Relaxed structures from a DFT study of these cases:
- the reaction HfCp(NMe2)3 → C11H22HfN3* + H* (by C-H scission; HfCp(NMe2)3 = (cyclopentadienyl)tris(dimethylamido)hafnium) at a full inhibitor layer of butanethiol (bound by BuSH → C4H9S* + ½ H2; 5.7 per nm²), less one molecule per cell, on bare Ru(0001)
- (cyclopentadienyl)tris(dimethylamido)hafnium adsorbed on a full inhibitor layer of butanethiol (bound by BuSH → C4H9S* + ½ H2; 5.7 per nm²), less one molecule per cell, on bare Ru(0001)
- the reaction HfCp(NMe2)3 → Hf(C5H5)(NMe2)2* + NMe2* (HfCp(NMe2)3 = (cyclopentadienyl)tris(dimethylamido)hafnium) at a full inhibitor layer of butanethiol (bound by BuSH → C4H9S* + ½ H2; 5.7 per nm²), less one molecule per cell, on bare Ru(0001)
- the reaction [C4H9S]* + HfCp(NMe2)3 → NMe2* + [C4H9S]Hf(C5H5)(NMe2)2 (HfCp(NMe2)3 = (cyclopentadienyl)tris(dimethylamido)hafnium) at a full inhibitor layer of butanethiol (bound by BuSH → C4H9S* + ½ H2; 5.7 per nm²), less one molecule per cell, on bare Ru(0001)
- the reaction HfCp(NMe2)3 → C11H22HfN3* + H* (by C-H scission; HfCp(NMe2)3 = (cyclopentadienyl)tris(dimethylamido)hafnium) at a full inhibitor layer of butanethiol (bound by BuSH → C4H9S* + ½ H2; 5.7 per nm²) on bare Ru(0001)
- (cyclopentadienyl)tris(dimethylamido)hafnium adsorbed on a full inhibitor layer of butanethiol (bound by BuSH → C4H9S* + ½ H2; 5.7 per nm²) on bare Ru(0001)
- the reaction [C4H9S]* + HfCp(NMe2)3 → NMe2* + [C4H9S]Hf(C5H5)(NMe2)2 (HfCp(NMe2)3 = (cyclopentadienyl)tris(dimethylamido)hafnium) at a full inhibitor layer of butanethiol (bound by BuSH → C4H9S* + ½ H2; 5.7 per nm²) on bare Ru(0001)
- the reaction HfCp(NMe2)3 → Hf(C5H5)(NMe2)2* + NMe2* (HfCp(NMe2)3 = (cyclopentadienyl)tris(dimethylamido)hafnium) at a full inhibitor layer of butanethiol (bound by BuSH → C4H9S* + ½ H2; 5.7 per nm²) on bare Ru(0001)

They can include metastable forms and reference structures, such as a clean host or a free molecule. Learned potentials proposed many of the starting structures, and made any amorphous part.

A slab (C43H95HfN3Ru100S8), relaxed in r2SCAN+rVV10 with the first 50 atoms held:
250
Lattice="13.485 0 0 -6.7425 11.6784 0 0 0 32.5" pbc="T T F"
Ru 0 1.557 6
Ru 2.697 1.557 6
Ru 5.394 1.557 6
Ru 8.091 1.557 6
Ru 10.788 1.557 6
Ru -1.349 3.893 6
Ru 1.348 3.893 6
Ru 4.045 3.893 6
Ru 6.742 3.893 6
Ru 9.439 3.893 6
Ru -2.697 6.229 6
Ru 0 6.229 6
Ru 2.697 6.229 6
Ru 5.394 6.229 6
Ru 8.091 6.229 6
Ru -4.046 8.564 6
Ru -1.349 8.564 6
Ru 1.348 8.564 6
Ru 4.045 8.564 6
Ru 6.742 8.564 6
Ru -5.394 10.9 6
Ru -2.697 10.9 6
Ru 0 10.9 6
Ru 2.697 10.9 6
Ru 5.394 10.9 6
Ru 1.348 0.779 8.126
Ru 4.045 0.779 8.126
Ru 6.742 0.779 8.126
Ru 9.439 0.779 8.126
Ru 12.136 0.779 8.126
Ru 0 3.114 8.126
Ru 2.697 3.114 8.126
Ru 5.394 3.114 8.126
Ru 8.091 3.114 8.126
Ru 10.788 3.114 8.126
Ru -1.349 5.45 8.126
Ru 1.348 5.45 8.126
Ru 4.045 5.45 8.126
Ru 6.742 5.45 8.126
Ru 9.439 5.45 8.126
Ru -2.697 7.786 8.126
Ru 0 7.786 8.126
Ru 2.697 7.786 8.126
Ru 5.394 7.786 8.126
Ru 8.091 7.786 8.126
Ru -4.046 10.121 8.126
Ru -1.349 10.121 8.126
Ru 1.348 10.121 8.126
Ru 4.045 10.121 8.126
Ru 6.742 10.121 8.126
Ru 5.388 1.558 10.237
Ru 8.093 1.554 10.244
Ru 10.789 1.559 10.234
Ru -1.359 3.891 10.243
Ru 6.738 3.9 10.248
Ru -2.707 6.242 10.23
Ru -0.006 6.224 10.232
Ru -4.047 8.569 10.235
Ru 4.052 8.563 10.234
Ru -5.389 10.907 10.249
Ru -2.7 10.906 10.235
Ru 0.004 10.906 10.249
Ru 2.704 10.904 10.236
Ru 0.006 1.545 10.256
Ru 2.685 1.561 10.256
Ru 1.359 3.884 10.254
Ru 4.043 3.89 10.258
Ru 9.446 3.896 10.254
Ru 2.696 6.229 10.265
Ru 5.399 6.234 10.251
Ru 8.092 6.231 10.253
Ru -1.356 8.558 10.255
Ru 1.355 8.555 10.252
Ru 6.744 8.564 10.26
Ru 5.395 10.901 10.263
Ru 1.351 0.777 12.299
Ru 4.03 0.768 12.317
Ru 6.785 0.778 12.316
Ru 9.453 0.767 12.305
Ru 0.008 3.117 12.317
Ru 5.41 3.104 12.317
Ru 10.789 3.099 12.324
Ru 8.086 3.158 12.31
Ru -1.355 5.447 12.289
Ru 4.042 5.419 12.326
Ru 9.426 5.427 12.32
Ru 1.325 5.469 12.308
Ru 6.744 5.466 12.282
Ru -2.696 7.765 12.327
Ru 0 7.8 12.32
Ru 2.7 7.768 12.327
Ru 5.431 7.766 12.341
Ru 8.069 7.79 12.337
Ru -4.039 10.135 12.304
Ru -1.341 10.116 12.306
Ru 1.345 10.132 12.317
Ru 4.048 10.12 12.318
Ru 6.762 10.16 12.286
Ru 12.183 0.746 12.351
Ru 2.696 3.137 12.364
S 5.385 1.504 14.032
S 4.063 8.56 14.011
S 10.74 1.533 14.076
S -0.184 4.624 14.067
S -4.082 8.626 14.068
S 0.013 9.323 14.051
S 3.556 4.283 14.317
S 8.646 4.374 14.274
H -4.349 11.411 14.825
H 7.108 6.205 14.855
H -5.909 10.667 15.023
H 2.29 6.154 15.239
H 6.47 4.612 15.317
C 7.366 5.239 15.306
H 8.767 1.539 15.406
H -2.013 4.029 15.425
H 5.137 10.646 15.547
C -4.948 10.82 15.532
C 9.782 1.204 15.639
C 2.56 5.159 15.606
H 9.78 0.115 15.719
C 4.717 1.378 15.749
H 3.73 1.843 15.679
C -1.053 4.477 15.681
H 1.644 4.584 15.743
H -1.849 6.457 15.726
C -4.273 9.48 15.725
H 1.379 1.858 15.77
C 4.077 8.812 15.838
H 4.586 0.305 15.921
C 0.076 9.097 15.877
H -0.14 1.019 15.981
H 0.821 8.318 16.055
H 3.074 9.178 16.078
H -3.256 9.577 16.12
H -0.208 11.193 16.121
H -0.907 8.705 16.153
H 6.132 9.335 16.156
H -0.474 3.773 16.287
H 4.212 7.825 16.284
C 5.147 9.807 16.253
C -1.222 5.818 16.361
H -0.248 6.313 16.447
H -4.841 8.799 16.368
H 1.43 10.674 16.402
C 0.812 1.239 16.474
H 5.65 3.105 16.602
H 8.861 6.048 16.61
C 0.385 10.402 16.584
H 10.4 2.953 16.705
C 7.966 5.419 16.691
H 4.303 5.718 16.731
H 6.582 1.627 16.8
C 5.565 2.035 16.817
C -5.174 11.634 16.797
C 10.338 1.875 16.876
C 3.348 5.207 16.899
H 11.357 1.525 17.071
H 8.309 4.442 17.06
H 2.535 0.204 17.249
H 3.601 4.185 17.206
H 6.672 7.008 17.346
H 0.609 1.832 17.37
H -5.72 11.037 17.54
H -2.784 5.119 17.666
C -1.841 5.67 17.749
C 7.001 6.023 17.701
C 4.939 10.323 17.677
H 3.937 10.759 17.746
H 6.101 5.402 17.75
H 2.427 6.949 17.753
H -2.782 7.624 17.833
H 8.489 2.114 17.933
H 5.636 11.146 17.863
C 2.581 5.897 18.021
C 9.459 1.634 18.1
H 1.58 5.455 18.102
C 0.109 10.355 18.086
H 9.251 0.564 18.211
C 4.94 1.827 18.195
H 3.91 2.204 18.178
H -0.938 10.075 18.253
H 4.863 0.752 18.392
H -1.182 5.055 18.375
C -2.091 7.012 18.421
H -1.163 7.578 18.53
H 0.912 8.377 18.508
H 0.222 11.367 18.491
H 4.384 8.449 18.634
H 6.105 8.82 18.717
H 2.072 9.685 18.727
C 5.105 9.261 18.753
C 1.021 9.407 18.853
H -3.592 11.08 18.996
C 7.62 6.135 19.087
H 8.536 6.729 19.06
H 5.786 3.577 19.159
C 5.71 2.499 19.323
H 10.291 3.242 19.294
H 4.306 6.21 19.304
H 1.997 2.012 19.366
H 6.726 2.104 19.398
C 10.092 2.17 19.377
C 3.295 5.798 19.363
H -2.523 6.898 19.418
H 7.883 5.146 19.472
H 0.928 0.619 19.603
H 11.045 1.672 19.576
H 8.233 9.051 19.556
H 3.385 4.754 19.675
H 6.937 6.601 19.804
H 4.966 9.685 19.75
C -3.487 10.383 19.812
H 0.796 9.418 19.922
C 1.294 1.539 20.07
H 2.759 6.337 20.148
C -4.361 9.314 20.107
H 9.447 2.015 20.246
H 0.43 2.217 20.169
H 5.218 2.343 20.286
C -2.458 10.391 20.787
H -1.641 11.098 20.831
C -3.872 8.659 21.264
N 1.902 1.271 21.356
H 3.082 3.028 21.388
H 5.039 11.217 21.57
H -4.306 7.789 21.734
C -2.696 9.324 21.68
H 5.631 8.859 21.759
C 2.336 2.492 21.996
Hf -4.626 11.021 21.975
H 12.926 0.775 22.134
H 1.494 3.185 22.147
N 6.905 10.481 22.259
C 5.817 11.443 22.316
H 7.188 8.404 22.471
H -2.097 9.069 22.541
C 6.392 9.147 22.501
H 2.777 2.276 22.969
H 5.324 11.43 23.3
H -1.903 11.594 23.324
H 5.915 9.08 23.491
N -3.921 11.319 23.864
C -2.536 11.555 24.213
H 4.324 0.835 24.741
H -5.794 11.131 24.795
H -2.14 10.772 24.878
C -4.75 11.31 25.054
H 2.054 0.592 25.588
H -4.433 10.528 25.762

A slab (C43H95HfN3Ru100S8), relaxed in r2SCAN+rVV10 with the first 50 atoms held:
250
Lattice="13.485 0 0 -6.7425 11.6784 0 0 0 32.5" pbc="T T F"
Ru 0 1.557 6
Ru 2.697 1.557 6
Ru 5.394 1.557 6
Ru 8.091 1.557 6
Ru 10.788 1.557 6
Ru -1.349 3.893 6
Ru 1.348 3.893 6
Ru 4.045 3.893 6
Ru 6.742 3.893 6
Ru 9.439 3.893 6
Ru -2.697 6.229 6
Ru 0 6.229 6
Ru 2.697 6.229 6
Ru 5.394 6.229 6
Ru 8.091 6.229 6
Ru -4.046 8.564 6
Ru -1.349 8.564 6
Ru 1.348 8.564 6
Ru 4.045 8.564 6
Ru 6.742 8.564 6
Ru -5.394 10.9 6
Ru -2.697 10.9 6
Ru 0 10.9 6
Ru 2.697 10.9 6
Ru 5.394 10.9 6
Ru 1.348 0.779 8.126
Ru 4.045 0.779 8.126
Ru 6.742 0.779 8.126
Ru 9.439 0.779 8.126
Ru 12.136 0.779 8.126
Ru 0 3.114 8.126
Ru 2.697 3.114 8.126
Ru 5.394 3.114 8.126
Ru 8.091 3.114 8.126
Ru 10.788 3.114 8.126
Ru -1.349 5.45 8.126
Ru 1.348 5.45 8.126
Ru 4.045 5.45 8.126
Ru 6.742 5.45 8.126
Ru 9.439 5.45 8.126
Ru -2.697 7.786 8.126
Ru 0 7.786 8.126
Ru 2.697 7.786 8.126
Ru 5.394 7.786 8.126
Ru 8.091 7.786 8.126
Ru -4.046 10.121 8.126
Ru -1.349 10.121 8.126
Ru 1.348 10.121 8.126
Ru 4.045 10.121 8.126
Ru 6.742 10.121 8.126
Ru 5.389 1.556 10.235
Ru 8.092 1.551 10.236
Ru 10.794 1.56 10.228
Ru 4.04 3.889 10.249
Ru 6.737 3.896 10.245
Ru -2.702 6.238 10.234
Ru -0.007 6.227 10.242
Ru 5.402 6.237 10.242
Ru 8.093 6.225 10.249
Ru -4.042 8.573 10.232
Ru 4.053 8.559 10.233
Ru -2.709 10.906 10.247
Ru 0.005 10.902 10.239
Ru 2.703 10.904 10.241
Ru 0.013 1.553 10.263
Ru 2.687 1.563 10.272
Ru -1.358 3.89 10.255
Ru 1.357 3.885 10.26
Ru 9.449 3.896 10.255
Ru 2.695 6.233 10.265
Ru -1.354 8.552 10.251
Ru 1.358 8.555 10.257
Ru 6.741 8.564 10.259
Ru -5.386 10.909 10.258
Ru 5.398 10.901 10.257
Ru 12.194 0.74 12.349
Ru 1.347 0.774 12.315
Ru 4.022 0.76 12.333
Ru 6.78 0.775 12.306
Ru 9.43 0.758 12.306
Ru 0.01 3.139 12.342
Ru 5.411 3.101 12.307
Ru 10.794 3.101 12.325
Ru 8.095 3.154 12.307
Ru -1.347 5.444 12.308
Ru 4.05 5.424 12.312
Ru 9.42 5.417 12.33
Ru 1.333 5.474 12.303
Ru 6.739 5.467 12.276
Ru -2.696 7.76 12.325
Ru -0.003 7.792 12.33
Ru 2.702 7.769 12.33
Ru 5.425 7.766 12.34
Ru 8.059 7.769 12.318
Ru -4.051 10.146 12.336
Ru -1.325 10.102 12.296
Ru 1.342 10.146 12.315
Ru 4.053 10.119 12.307
Ru 6.757 10.16 12.291
Ru 2.692 3.144 12.365
S 5.442 1.506 14.001
S 10.774 1.466 14.003
S -4.081 8.551 14.003
S 4.077 8.584 14.02
S 0 9.35 14.059
S -0.217 4.652 14.154
S 3.611 4.316 14.3
S 8.646 4.327 14.295
H 6.848 5.952 14.766
H -5.498 11.012 15.015
H 6.365 4.276 15.07
H 2.718 1.335 15.196
C 7.173 4.999 15.208
H 2.02 5.971 15.194
H -3.018 10.72 15.272
H -2.076 3.788 15.367
C 2.783 5.316 15.621
H 6.327 9.405 15.591
C -1.24 4.418 15.677
H -2.497 6.15 15.675
C 10.582 1.221 15.821
C 5.494 1.58 15.835
C -4.002 8.906 15.819
C 4.273 8.873 15.835
C -0.419 9.468 15.846
H 9.94 0.344 15.938
H 1.143 1.625 15.899
H 7.403 0.616 15.998
C 2.054 1.039 16.014
H 7.492 2.36 16.014
H 3.597 5.928 16.022
H -1.209 8.729 15.992
H 3.854 9.866 16.019
C -3.726 10.383 16.041
H -0.844 10.463 15.988
C -4.982 11.233 15.96
H -0.88 1.829 16.086
H 4.978 2.51 16.098
H 6.076 7.756 16.112
H 12.371 0.114 16.234
H 4.885 0.744 16.19
H 10.031 2.102 16.164
H 1.454 3.76 16.165
H -3.215 8.258 16.205
H -4.959 8.588 16.24
C -1.75 5.688 16.331
H 3.64 8.13 16.325
C 5.725 8.783 16.262
C 6.904 1.514 16.384
H -0.605 3.866 16.375
C 11.929 1.079 16.501
H -0.933 6.41 16.457
H 1.222 8.271 16.558
H 1.5 10.007 16.643
C 2.212 4.37 16.659
C 7.517 5.158 16.681
H 8.123 6.059 16.827
C 0.741 9.229 16.79
H -5.663 10.945 16.768
H 2.523 1.33 16.961
H 2.996 3.67 16.979
H 8.148 4.316 16.99
H -3.234 10.515 17.013
H 5.647 6.038 17.298
H 5.685 4.299 17.4
H 10.348 4.577 17.533
C 6.287 5.197 17.581
H 0.97 5.876 17.588
C -2.35 5.323 17.692
C 5.936 9.227 17.714
H 5.798 10.31 17.774
C 6.868 1.484 17.909
C 1.633 5.057 17.895
C 11.849 1.258 18.017
H -3.731 6.984 17.952
H 6.982 9.041 17.991
H 6.283 0.617 18.227
H 8.809 0.566 18.182
H 11.299 2.182 18.23
C 0.241 9.24 18.234
H 0.331 2.137 18.256
H 8.831 2.322 18.315
H 6.324 2.362 18.278
H -1.576 4.826 18.29
H 1.004 4.341 18.436
H 3.309 6.358 18.351
H -0.445 8.398 18.371
H -0.36 10.14 18.405
H 11.256 0.448 18.46
C 8.246 1.428 18.548
C -2.914 6.494 18.485
H 3.965 8.757 18.477
H 0.3 0.405 18.56
C -0.268 1.33 18.687
H -2.149 7.25 18.678
H 5.151 7.481 18.748
C 5.009 8.561 18.721
H 3.489 0.374 18.78
C 2.712 5.58 18.831
H 3.394 4.774 19.115
C 6.664 5.29 19.053
H 1.94 8.253 19.147
H -3.716 9.444 19.161
H 2.031 10.017 19.181
H 7.287 4.44 19.347
H 7.237 6.2 19.255
C 1.351 9.164 19.268
H -3.305 6.161 19.45
C -2.784 11.432 19.529
H 8.18 1.344 19.636
H 5.784 5.301 19.701
H 2.292 6.001 19.747
H 5.18 8.938 19.73
C -3.025 10.054 19.725
H -0.357 1.514 19.76
H 3.066 2.243 19.911
H 7.399 8.548 20.254
H 0.943 9.169 20.281
C 4.916 0.173 20.488
H 1.614 3.071 20.477
H 5.299 1.176 20.604
H 6.054 10.69 20.693
C 2.552 2.597 20.804
C -2.231 9.622 20.811
H -2.194 8.621 21.218
H 3.165 3.392 21.259
H -4.676 8.251 21.282
C 7.821 8.715 21.256
C -1.484 10.733 21.279
N -5.592 10.121 21.591
N 2.3 1.524 21.741
C 6.569 10.711 21.665
Hf -3.896 11.228 21.81
H 13.368 0.076 21.979
H 7.184 8.169 21.968
H -0.788 10.725 22.105
H 5.934 10.173 22.386
H 0.587 2.442 22.59
C 1.571 2.046 22.888
H 2.118 2.873 23.368
H 1.412 1.27 23.64
H 4.637 0.836 23.752
N -3.533 10.969 23.802
H -4.882 9.427 24.216
C 4.244 0.078 24.439
C -4.087 9.989 24.708
H -1.651 11.14 24.779
H -3.326 9.273 25.06
H 3.857 0.612 25.321
H -4.511 10.467 25.605

A slab (C32H72Ru100S8), relaxed in r2SCAN+rVV10 with the first 50 atoms held:
212
Lattice="13.485 0 0 -6.7425 11.6784 0 0 0 27.5" pbc="T T F"
Ru 0 1.557 6
Ru 2.697 1.557 6
Ru 5.394 1.557 6
Ru 8.091 1.557 6
Ru 10.788 1.557 6
Ru -1.349 3.893 6
Ru 1.348 3.893 6
Ru 4.045 3.893 6
Ru 6.742 3.893 6
Ru 9.439 3.893 6
Ru -2.697 6.229 6
Ru 0 6.229 6
Ru 2.697 6.229 6
Ru 5.394 6.229 6
Ru 8.091 6.229 6
Ru -4.046 8.564 6
Ru -1.349 8.564 6
Ru 1.348 8.564 6
Ru 4.045 8.564 6
Ru 6.742 8.564 6
Ru -5.394 10.9 6
Ru -2.697 10.9 6
Ru 0 10.9 6
Ru 2.697 10.9 6
Ru 5.394 10.9 6
Ru 1.348 0.779 8.126
Ru 4.045 0.779 8.126
Ru 6.742 0.779 8.126
Ru 9.439 0.779 8.126
Ru 12.136 0.779 8.126
Ru 0 3.114 8.126
Ru 2.697 3.114 8.126
Ru 5.394 3.114 8.126
Ru 8.091 3.114 8.126
Ru 10.788 3.114 8.126
Ru -1.349 5.45 8.126
Ru 1.348 5.45 8.126
Ru 4.045 5.45 8.126
Ru 6.742 5.45 8.126
Ru 9.439 5.45 8.126
Ru -2.697 7.786 8.126
Ru 0 7.786 8.126
Ru 2.697 7.786 8.126
Ru 5.394 7.786 8.126
Ru 8.091 7.786 8.126
Ru -4.046 10.121 8.126
Ru -1.349 10.121 8.126
Ru 1.348 10.121 8.126
Ru 4.045 10.121 8.126
Ru 6.742 10.121 8.126
Ru 5.389 1.556 10.236
Ru 8.091 1.552 10.234
Ru 10.792 1.559 10.227
Ru 6.736 3.896 10.245
Ru -2.703 6.238 10.234
Ru -0.007 6.224 10.242
Ru 5.402 6.237 10.243
Ru 8.094 6.227 10.249
Ru -4.044 8.57 10.232
Ru 4.051 8.561 10.236
Ru -2.708 10.908 10.244
Ru 0.005 10.902 10.238
Ru 2.704 10.903 10.243
Ru 0.012 1.552 10.26
Ru 2.687 1.563 10.269
Ru -1.356 3.889 10.254
Ru 1.356 3.887 10.261
Ru 4.041 3.891 10.251
Ru 9.447 3.896 10.255
Ru 2.696 6.233 10.266
Ru -1.357 8.554 10.25
Ru 1.357 8.556 10.256
Ru 6.741 8.565 10.259
Ru -5.388 10.909 10.256
Ru 5.398 10.901 10.259
Ru 12.194 0.742 12.347
Ru 1.346 0.776 12.311
Ru 4.02 0.762 12.332
Ru 6.78 0.776 12.304
Ru 9.428 0.758 12.305
Ru 0.009 3.136 12.341
Ru 5.41 3.1 12.307
Ru 10.794 3.101 12.323
Ru 8.095 3.154 12.305
Ru -1.347 5.444 12.307
Ru 4.05 5.424 12.312
Ru 9.421 5.418 12.331
Ru 1.333 5.475 12.303
Ru 6.739 5.467 12.276
Ru -2.699 7.762 12.327
Ru -0.007 7.791 12.325
Ru 2.701 7.771 12.331
Ru 5.422 7.77 12.341
Ru 8.06 7.77 12.32
Ru -1.328 10.105 12.294
Ru 1.342 10.145 12.315
Ru 4.054 10.118 12.313
Ru -4.051 10.152 12.332
Ru 6.757 10.159 12.29
Ru 2.692 3.144 12.364
S 5.439 1.502 14.003
S 10.769 1.47 13.997
S -4.082 8.569 14.002
S 4.076 8.58 14.03
S -0.009 9.346 14.051
S -0.213 4.645 14.15
S 3.613 4.314 14.3
S 8.648 4.318 14.293
H 6.833 5.929 14.756
H -5.441 11.04 14.973
H 6.375 4.251 15.082
C 7.174 4.985 15.206
H 2.018 5.966 15.19
H 2.741 1.353 15.279
H -2.072 3.79 15.371
H -2.983 10.701 15.394
H 6.364 9.34 15.527
C 2.787 5.319 15.617
C -1.231 4.416 15.676
H -2.479 6.153 15.671
C 10.546 1.236 15.812
C 5.46 1.584 15.839
C -4.018 8.888 15.824
C 4.31 8.862 15.849
C -0.406 9.449 15.84
H 9.895 0.365 15.922
H 1.155 1.624 15.96
H 3.6 5.941 16.006
H -1.194 8.71 15.998
H 3.909 9.861 16.041
H -0.824 10.445 15.998
C -4.986 11.229 15.955
H 7.354 0.598 16.056
C 2.062 1.03 16.073
H -0.917 1.837 16.116
H 10 2.124 16.146
H 7.463 2.341 16.061
H 4.949 2.521 16.086
H 6.095 7.713 16.104
C -3.749 10.357 16.1
H 12.328 0.12 16.231
H 4.836 0.758 16.184
H 1.459 3.773 16.192
H -3.23 8.234 16.197
H 8.511 8.55 16.228
C 5.771 8.75 16.236
C -1.729 5.692 16.325
C 6.855 1.505 16.421
H -0.596 3.863 16.373
H -0.907 6.409 16.438
H 3.678 8.128 16.355
C 11.883 1.082 16.508
H 1.247 8.243 16.502
H 1.537 9.976 16.573
C 2.23 4.381 16.67
C 7.528 5.164 16.673
C 0.779 9.203 16.749
H -5.721 10.934 16.707
H 8.132 6.07 16.803
H 2.512 1.276 17.041
H 3.014 3.678 16.978
H 8.167 4.329 16.987
H -3.332 10.458 17.113
H 5.665 6.05 17.303
H 5.701 4.312 17.409
H 10.386 4.588 17.554
C 6.306 5.209 17.582
H 1.037 5.918 17.611
C -2.318 5.344 17.695
C 6.055 9.236 17.662
H 5.926 10.321 17.688
C 6.79 1.497 17.947
C 1.678 5.08 17.911
H -3.728 6.981 17.942
H 7.111 9.052 17.89
C 11.774 1.233 18.024
H 8.71 0.542 18.247
H 11.208 2.146 18.243
C 0.334 9.219 18.21
H 6.177 0.649 18.272
H 0.229 2.148 18.325
H 8.763 2.298 18.343
H 6.265 2.393 18.294
H -1.536 4.864 18.296
H 11.185 0.407 18.44
H 3.421 6.301 18.356
H -0.342 8.374 18.379
H -0.258 10.123 18.393
H 1.032 4.383 18.456
C -2.889 6.524 18.468
H 0.234 0.406 18.556
C 8.163 1.42 18.596
H -2.136 7.301 18.623
H 4.136 8.861 18.596
C -0.356 1.311 18.715
C 2.778 5.566 18.845
H 5.289 7.545 18.803
C 5.188 8.629 18.755
H 2.072 8.242 19.048
C 6.695 5.305 19.051
H 2.16 10.005 19.071
H 3.412 4.729 19.151
H 7.279 6.209 19.242
C 1.488 9.152 19.196
H 7.311 4.45 19.344
H -3.248 6.212 19.451
H 8.095 1.363 19.684
H 5.821 5.328 19.705
H 2.373 6.027 19.748
H 5.467 9.029 19.732
H -0.47 1.453 19.792
H 1.134 9.156 20.229
